Relaxed surfaces of AsCu3 (P63/mmc)

Miller indices refer to the conventional cell with roughly a = 5.3 Å, c = 4.2 Å. A slab's termination, or an adsorbate's site, needn't be the most stable one. Unless it was free, the lattice is the bulk crystal's, which may come from another functional.

A (10-10) slab (6 As and 18 Cu atoms), relaxed in r2SCAN:
24
Lattice="4.2306 0 0 0 5.291 0 0 0 26.359" pbc="T T F"
As 3.173 0 7.022
Cu 3.173 2.645 7.318
Cu 1.058 1.319 7.744
Cu 1.058 3.972 7.744
Cu 3.173 1.269 9.327
Cu 3.173 4.022 9.327
Cu 1.058 2.645 9.941
As 1.058 0 10.211
As 3.173 2.645 11.621
Cu 3.173 0 11.718
Cu 1.058 1.307 12.435
Cu 1.058 3.984 12.435
Cu 3.173 1.307 13.924
Cu 3.173 3.984 13.924
Cu 1.058 0 14.641
As 1.058 2.645 14.738
As 3.173 0 16.148
Cu 3.173 2.645 16.418
Cu 1.058 1.269 17.032
Cu 1.058 4.022 17.032
Cu 3.173 1.319 18.615
Cu 3.173 3.972 18.615
Cu 1.058 2.645 19.041
As 1.058 0 19.337

A (0001) slab (6 As and 18 Cu atoms), relaxed in r2SCAN:
24
Lattice="5.291 0 0 -2.6455 4.5821 0 0 0 24.7166" pbc="T T F"
As 2.645 1.527 7.015
Cu 0 1.51 7.135
Cu -1.338 3.827 7.135
Cu 1.338 3.827 7.135
Cu 1.311 0.757 9.186
Cu 3.98 0.757 9.186
As 0 3.055 9.231
Cu 2.645 3.068 9.186
Cu 0 1.482 11.3
As 2.645 1.527 11.313
Cu -1.362 3.841 11.3
Cu 1.362 3.841 11.3
Cu 1.284 0.741 13.416
Cu 4.007 0.741 13.416
As 0 3.055 13.404
Cu 2.645 3.1 13.416
Cu 0 1.514 15.531
As 2.645 1.527 15.486
Cu -1.334 3.825 15.531
Cu 1.334 3.825 15.531
Cu 1.307 0.755 17.582
Cu 3.984 0.755 17.582
Cu 2.645 3.072 17.582
As 0 3.055 17.701

A (11-20) slab (8 As and 24 Cu atoms), relaxed in r2SCAN:
32
Lattice="4.2306 0 0 0 9.1642 0 0 0 24.6469" pbc="T T F"
Cu 3.173 0.643 7.481
Cu 1.058 8.521 7.481
As 3.173 2.936 8.243
As 1.058 6.228 8.243
Cu 1.058 1.549 8.518
Cu 3.173 7.615 8.518
Cu 1.058 3.909 9.357
Cu 3.173 5.255 9.357
Cu 3.173 0.748 9.925
Cu 1.058 8.416 9.925
Cu 3.173 3.12 10.738
Cu 1.058 6.044 10.738
As 1.058 1.455 11.219
As 3.173 7.709 11.219
Cu 1.058 3.847 12.015
Cu 3.173 5.317 12.015
Cu 3.173 0.735 12.632
Cu 1.058 8.429 12.632
As 3.173 3.127 13.427
As 1.058 6.038 13.427
Cu 1.058 1.462 13.909
Cu 3.173 7.702 13.909
Cu 1.058 3.834 14.721
Cu 3.173 5.33 14.721
Cu 3.173 0.673 15.29
Cu 1.058 8.491 15.29
Cu 3.173 3.033 16.129
Cu 1.058 6.131 16.129
As 1.058 1.646 16.404
As 3.173 7.518 16.404
Cu 1.058 3.939 17.166
Cu 3.173 5.225 17.166

A (11-22) slab (14 As and 42 Cu atoms), relaxed in r2SCAN with the first 24 atoms held:
56
Lattice="6.7744 0 0 0 9.1642 0 0 0 24.9022" pbc="T T F"
Cu 3.303 1.484 10.374
Cu 6.69 3.098 10.374
As 3.303 6.109 10.374
As 6.69 7.637 10.374
Cu 5.627 0.742 11.224
Cu 2.24 3.84 11.224
Cu 5.686 5.324 11.177
Cu 2.299 8.422 11.177
As 1.236 1.527 12.026
As 4.624 3.055 12.026
Cu 1.236 6.066 12.026
Cu 4.624 7.68 12.026
Cu 3.62 0.742 12.829
Cu 0.233 3.84 12.829
Cu 3.561 5.324 12.876
Cu 0.174 8.422 12.876
Cu 5.945 1.484 13.678
Cu 2.557 3.098 13.678
As 5.945 6.109 13.678
As 2.557 7.637 13.678
Cu 1.495 0.742 14.528
Cu 4.882 3.84 14.528
Cu 1.554 5.324 14.481
Cu 4.941 8.422 14.481
As 0.589 6.036 7.268
As 3.976 7.71 7.268
As 0.592 1.506 7.353
As 3.979 3.077 7.353
Cu 2.899 5.334 7.899
Cu 6.286 8.412 7.899
Cu 2.948 0.796 7.958
Cu 6.335 3.786 7.958
Cu 5.275 6.046 8.605
Cu 1.887 7.7 8.605
Cu 5.322 1.53 8.758
Cu 1.935 3.053 8.758
Cu 0.896 0.776 9.621
Cu 4.283 3.806 9.621
Cu 0.901 5.276 9.581
Cu 4.288 8.47 9.581
Cu 3.874 6.117 15.23
Cu 0.487 7.629 15.23
As 3.87 1.651 15.303
As 0.482 2.932 15.303
Cu 6.295 0.74 16.165
Cu 2.907 3.842 16.165
Cu 6.25 5.504 16.263
Cu 2.863 8.242 16.263
Cu 1.835 1.407 16.915
Cu 5.223 3.175 16.915
As 1.809 5.985 17.154
As 5.197 7.762 17.154
Cu 4.185 0.782 17.479
Cu 0.797 3.8 17.479
Cu 4.192 5.423 17.513
Cu 0.805 8.324 17.513
